Relaxed surfaces of PaCu3Te4 (P-43m)

Miller indices refer to the conventional cell with roughly a = 6.2 Å. A slab's termination, or an adsorbate's site, needn't be the most stable one. Unless it was free, the lattice is the bulk crystal's, which may come from another functional.

A (311) slab (36 Cu, 12 Pa and 48 Te atoms), relaxed in r2SCAN+rVV10 with the first 38 atoms held:
96
Lattice="14.8942 0 0 -4.9647 16.4662 0 0 0 26.5001" pbc="T T F"
Cu 3.724 3.368 11.417
Cu 11.171 3.368 11.417
Cu 2.482 7.485 11.417
Cu 1.241 11.601 11.417
Cu 8.688 11.601 11.417
Cu 0 15.718 11.417
Pa 2.482 0.748 12.333
Pa 0 8.982 12.333
Te 12.412 1.303 12.673
Te 11.063 5.775 12.673
Te 9.929 9.536 12.673
Te 8.581 14.008 12.673
Te 5.179 1.562 12.831
Te 2.697 9.795 12.831
Te 3.616 5.581 12.99
Te 1.134 13.814 12.99
Cu 0 2.245 13.25
Cu -1.241 6.362 13.25
Cu 6.206 6.362 13.25
Cu -2.482 10.478 13.25
Cu -3.724 14.595 13.25
Cu 3.724 14.595 13.25
Pa 12.412 3.742 14.167
Pa 9.929 11.975 14.167
Te 8.581 0.536 14.506
Te 7.447 4.297 14.506
Te 6.099 8.769 14.506
Te 4.965 12.53 14.506
Te 0.214 4.555 14.665
Te -2.268 12.789 14.665
Te 1.134 0.342 14.823
Te -1.348 8.575 14.823
Cu 3.724 1.123 15.083
Cu 11.171 1.123 15.083
Cu 9.929 5.239 15.083
Cu 1.241 9.356 15.083
Cu 8.688 9.356 15.083
Cu 7.447 13.472 15.083
Cu 5.048 5.692 7.687
Te 4.65 8.116 7.819
Te 11.002 7.971 8.823
Te 8.443 16.168 8.893
Te 4.947 3.66 9.129
Te 12.374 3.838 9.117
Te 9.796 12.021 9.072
Te 0.893 16.463 9.061
Te 2.547 11.383 9.174
Cu 12.821 6.296 9.46
Cu 10.26 14.465 9.451
Cu 6.355 8.67 9.598
Pa 10.006 5.377 9.797
Pa 7.446 13.558 9.826
Cu -1.741 8.621 10.042
Cu 0.706 0.318 10.068
Cu 8.142 0.367 10.053
Cu 4.561 12.533 10.2
Pa 2.065 14.068 10.182
Cu 7.042 4.519 10.257
Pa 4.66 6.418 10.339
Te 8.798 2.737 10.488
Te 1.066 2.755 10.82
Te 0.083 6.474 10.84
Te 6.312 10.872 10.792
Te -1.422 11.035 10.854
Te -2.506 14.695 10.877
Te 4.817 15.027 10.917
Te 7.55 6.87 11.086
Te 3.722 3.544 15.939
Te 0.105 15.635 16.003
Pa 7.173 6.709 16.233
Te 2.643 7.551 16.153
Te 1.434 11.819 16.215
Pa 4.114 14.647 16.27
Te 9.958 7.45 16.389
Cu 7.015 0.688 16.547
Te 7.068 15.551 16.515
Te 8.79 11.452 16.744
Te 11.36 3.14 16.775
Cu -0.896 3.239 16.801
Cu -3.446 11.642 16.776
Cu 6.016 4.018 16.944
Cu 1.474 3.988 17.051
Cu -0.962 12.298 17.094
Pa 3.689 1.372 17.897
Pa 0.794 9.428 17.886
Te 0.926 6.373 18.018
Te -1.351 14.778 18.205
Cu 3.91 7.988 18.274
Cu 2.919 11.851 18.255
Te 0.812 2.018 18.481
Te -1.946 10.413 18.491
Cu 5.858 14.685 18.475
Te 6.516 2.077 18.593
Te 5.648 6.125 18.64
Te 3.57 14.113 19.169
Te 2.996 9.836 19.777

A (211) slab (30 Cu, 10 Pa and 40 Te atoms), relaxed in r2SCAN+rVV10 with the first 26 atoms held:
80
Lattice="10.5318 0 0 0 17.1984 0 0 0 27.9119" pbc="T T F"
Te 9.578 4.3 11.795
Te 9.578 12.899 11.795
Te 2.557 1.964 12.715
Te 2.557 6.635 12.715
Te 2.557 10.563 12.715
Te 2.557 15.234 12.715
Cu 5.266 2.15 12.822
Cu 5.266 6.449 12.822
Cu 5.266 10.749 12.822
Cu 5.266 15.049 12.822
Cu 8.777 0 14.063
Pa 3.511 4.3 14.063
Te 6.371 4.3 14.063
Cu 8.777 8.599 14.063
Pa 3.511 12.899 14.063
Te 6.371 12.899 14.063
Te 6.068 0 14.278
Te 6.068 8.599 14.278
Te 9.578 2.335 15.197
Te 9.578 6.264 15.197
Te 9.578 10.935 15.197
Te 9.578 14.863 15.197
Cu 1.755 2.15 15.304
Cu 1.755 6.449 15.304
Cu 1.755 10.749 15.304
Cu 1.755 15.049 15.304
Te 9.589 5.432 7.909
Te 9.589 14.031 7.909
Te 2.013 0.484 8.717
Te 2.013 9.083 8.717
Cu 1.086 6.656 8.939
Cu 1.086 15.255 8.939
Te 2.696 4.578 9.04
Te 2.696 13.177 9.04
Pa 0.244 3.099 9.323
Pa 0.244 11.698 9.323
Cu 4.373 0.149 9.796
Cu 4.373 8.748 9.796
Te 5.464 6.429 10.105
Te 5.464 15.028 10.105
Cu 3.16 2.342 10.238
Cu 3.16 10.941 10.238
Te 6.024 2.176 10.322
Cu 9.493 6.375 10.301
Te 6.024 10.776 10.322
Cu 9.493 14.975 10.301
Cu 8.574 2.14 11
Cu 8.574 10.74 11
Cu 1.746 4.388 11.52
Cu 1.746 12.987 11.52
Te 9.966 0.022 11.602
Pa 7.043 8.272 11.551
Te 9.966 8.621 11.602
Pa 7.043 16.871 11.551
Cu 6.424 4.854 16.509
Te 2.525 8.591 16.486
Cu 6.424 13.453 16.509
Te 2.525 17.191 16.486
Te 2.198 4.312 16.63
Te 2.198 12.911 16.63
Pa 10.109 8.546 16.991
Pa 10.109 17.145 16.991
Cu 8.134 2.888 17.204
Cu 8.134 11.487 17.204
Te 5.605 2.645 17.441
Te 5.605 11.245 17.441
Te 6.891 7.059 17.687
Te 6.891 15.658 17.687
Cu 9.08 5.643 17.829
Cu 9.08 14.242 17.829
Cu 2.171 7.004 18.488
Cu 2.171 15.603 18.488
Te 9.311 3.503 19.309
Pa 6.528 4.657 19.345
Te 9.311 12.103 19.309
Pa 6.528 13.256 19.345
Te 10.42 7.18 19.52
Te 10.42 15.779 19.52
Te 3.964 5.797 19.827
Te 3.964 14.396 19.827
